Relaxed structures from a DFT study of a single Mo adatom on Pd(111)

They can include metastable forms and reference structures, such as a clean host or a free molecule. Learned potentials proposed many of the starting structures, and made any amorphous part.

A clean slab (Pd64, net moment 29.3 μB), relaxed in r2SCAN+rVV10 with the first 32 atoms held:
64
Lattice="11.0037 0 0 5.5019 9.5295 0 0 0 22.2" pbc="T T F"
Pd 1.376 0.794 2
Pd 4.126 0.794 2
Pd 6.877 0.794 2
Pd 9.628 0.794 2
Pd 2.751 3.176 2
Pd 5.502 3.176 2
Pd 8.253 3.176 2
Pd 11.004 3.176 2
Pd 4.126 5.559 2
Pd 6.877 5.559 2
Pd 9.628 5.559 2
Pd 12.379 5.559 2
Pd 5.502 7.941 2
Pd 8.253 7.941 2
Pd 11.004 7.941 2
Pd 13.755 7.941 2
Pd 2.751 1.588 4.246
Pd 5.502 1.588 4.246
Pd 8.253 1.588 4.246
Pd 11.004 1.588 4.246
Pd 4.126 3.971 4.246
Pd 6.877 3.971 4.246
Pd 9.628 3.971 4.246
Pd 12.379 3.971 4.246
Pd 5.502 6.353 4.246
Pd 8.253 6.353 4.246
Pd 11.004 6.353 4.246
Pd 13.755 6.353 4.246
Pd 6.877 8.735 4.246
Pd 9.628 8.735 4.246
Pd 12.379 8.735 4.246
Pd 15.13 8.735 4.246
Pd 0 0 6.472
Pd 2.751 0 6.472
Pd 5.502 0 6.472
Pd 8.253 0 6.472
Pd 1.375 2.382 6.472
Pd 4.126 2.382 6.472
Pd 6.877 2.382 6.472
Pd 9.628 2.382 6.472
Pd 2.751 4.765 6.472
Pd 5.502 4.765 6.472
Pd 8.253 4.765 6.472
Pd 11.004 4.765 6.472
Pd 4.126 7.147 6.472
Pd 6.877 7.147 6.472
Pd 9.628 7.147 6.472
Pd 12.379 7.147 6.472
Pd 1.376 0.794 8.722
Pd 4.126 0.794 8.722
Pd 6.877 0.794 8.722
Pd 9.628 0.794 8.722
Pd 2.751 3.176 8.722
Pd 5.502 3.176 8.722
Pd 8.253 3.176 8.722
Pd 11.004 3.176 8.722
Pd 4.126 5.559 8.722
Pd 6.877 5.559 8.722
Pd 9.628 5.559 8.722
Pd 12.379 5.559 8.722
Pd 5.502 7.941 8.722
Pd 8.253 7.941 8.722
Pd 11.004 7.941 8.722
Pd 13.755 7.941 8.722

A clean slab (Pd64), relaxed in PBEsol with the first 32 atoms held:
64
Lattice="10.9612 0 0 5.4806 9.4927 0 0 0 22.1143" pbc="T T F"
Pd 1.37 0.791 1.992
Pd 4.111 0.791 1.992
Pd 6.851 0.791 1.992
Pd 9.591 0.791 1.992
Pd 2.74 3.164 1.992
Pd 5.481 3.164 1.992
Pd 8.221 3.164 1.992
Pd 10.961 3.164 1.992
Pd 4.111 5.537 1.992
Pd 6.851 5.537 1.992
Pd 9.591 5.537 1.992
Pd 12.331 5.537 1.992
Pd 5.481 7.91 1.992
Pd 8.221 7.91 1.992
Pd 10.961 7.91 1.992
Pd 13.701 7.91 1.992
Pd 2.74 1.582 4.23
Pd 5.481 1.582 4.23
Pd 8.221 1.582 4.23
Pd 10.961 1.582 4.23
Pd 4.11 3.955 4.23
Pd 6.851 3.955 4.23
Pd 9.591 3.955 4.23
Pd 12.331 3.955 4.23
Pd 5.481 6.328 4.23
Pd 8.221 6.328 4.23
Pd 10.961 6.328 4.23
Pd 13.701 6.328 4.23
Pd 6.851 8.702 4.23
Pd 9.591 8.702 4.23
Pd 12.331 8.702 4.23
Pd 15.072 8.702 4.23
Pd 0 0 6.452
Pd 2.74 0 6.452
Pd 5.481 0 6.452
Pd 8.221 0 6.452
Pd 1.37 2.373 6.452
Pd 4.111 2.373 6.452
Pd 6.851 2.373 6.452
Pd 9.591 2.373 6.452
Pd 2.74 4.746 6.452
Pd 5.481 4.746 6.452
Pd 8.221 4.746 6.452
Pd 10.961 4.746 6.452
Pd 4.111 7.12 6.452
Pd 6.851 7.12 6.452
Pd 9.591 7.12 6.452
Pd 12.331 7.12 6.452
Pd 1.37 0.791 8.69
Pd 4.111 0.791 8.69
Pd 6.851 0.791 8.69
Pd 9.591 0.791 8.69
Pd 2.74 3.164 8.69
Pd 5.481 3.164 8.69
Pd 8.221 3.164 8.69
Pd 10.961 3.164 8.69
Pd 4.111 5.537 8.69
Pd 6.851 5.537 8.69
Pd 9.591 5.537 8.69
Pd 12.331 5.537 8.69
Pd 5.481 7.91 8.69
Pd 8.221 7.91 8.69
Pd 10.961 7.91 8.69
Pd 13.701 7.91 8.69

A clean slab (Pd64, net moment 23.2 μB), relaxed in RPBE with the first 32 atoms held:
64
Lattice="11.2575 0 0 5.6287 9.7492 0 0 0 22.7119" pbc="T T F"
Pd 1.407 0.812 2.046
Pd 4.221 0.812 2.046
Pd 7.036 0.812 2.046
Pd 9.85 0.812 2.046
Pd 2.814 3.25 2.046
Pd 5.629 3.25 2.046
Pd 8.443 3.25 2.046
Pd 11.258 3.25 2.046
Pd 4.221 5.687 2.046
Pd 7.036 5.687 2.046
Pd 9.85 5.687 2.046
Pd 12.665 5.687 2.046
Pd 5.629 8.124 2.046
Pd 8.443 8.124 2.046
Pd 11.258 8.124 2.046
Pd 14.072 8.124 2.046
Pd 2.814 1.625 4.344
Pd 5.629 1.625 4.344
Pd 8.443 1.625 4.344
Pd 11.258 1.625 4.344
Pd 4.221 4.062 4.344
Pd 7.036 4.062 4.344
Pd 9.85 4.062 4.344
Pd 12.665 4.062 4.344
Pd 5.629 6.5 4.344
Pd 8.443 6.5 4.344
Pd 11.258 6.5 4.344
Pd 14.072 6.5 4.344
Pd 7.036 8.937 4.344
Pd 9.85 8.937 4.344
Pd 12.665 8.937 4.344
Pd 15.479 8.937 4.344
Pd 0 0 6.62
Pd 2.814 0 6.62
Pd 5.629 0 6.62
Pd 8.443 0 6.62
Pd 1.407 2.437 6.62
Pd 4.221 2.437 6.62
Pd 7.036 2.437 6.62
Pd 9.85 2.437 6.62
Pd 2.814 4.875 6.62
Pd 5.629 4.875 6.62
Pd 8.443 4.875 6.62
Pd 11.258 4.875 6.62
Pd 4.221 7.312 6.62
Pd 7.036 7.312 6.62
Pd 9.85 7.312 6.62
Pd 12.665 7.312 6.62
Pd 1.407 0.812 8.92
Pd 4.221 0.812 8.92
Pd 7.036 0.812 8.92
Pd 9.85 0.812 8.92
Pd 2.814 3.25 8.92
Pd 5.629 3.25 8.92
Pd 8.443 3.25 8.92
Pd 11.258 3.25 8.92
Pd 4.221 5.687 8.92
Pd 7.036 5.687 8.92
Pd 9.85 5.687 8.92
Pd 12.665 5.687 8.92
Pd 5.629 8.124 8.92
Pd 8.443 8.124 8.92
Pd 11.258 8.124 8.92
Pd 14.072 8.124 8.92
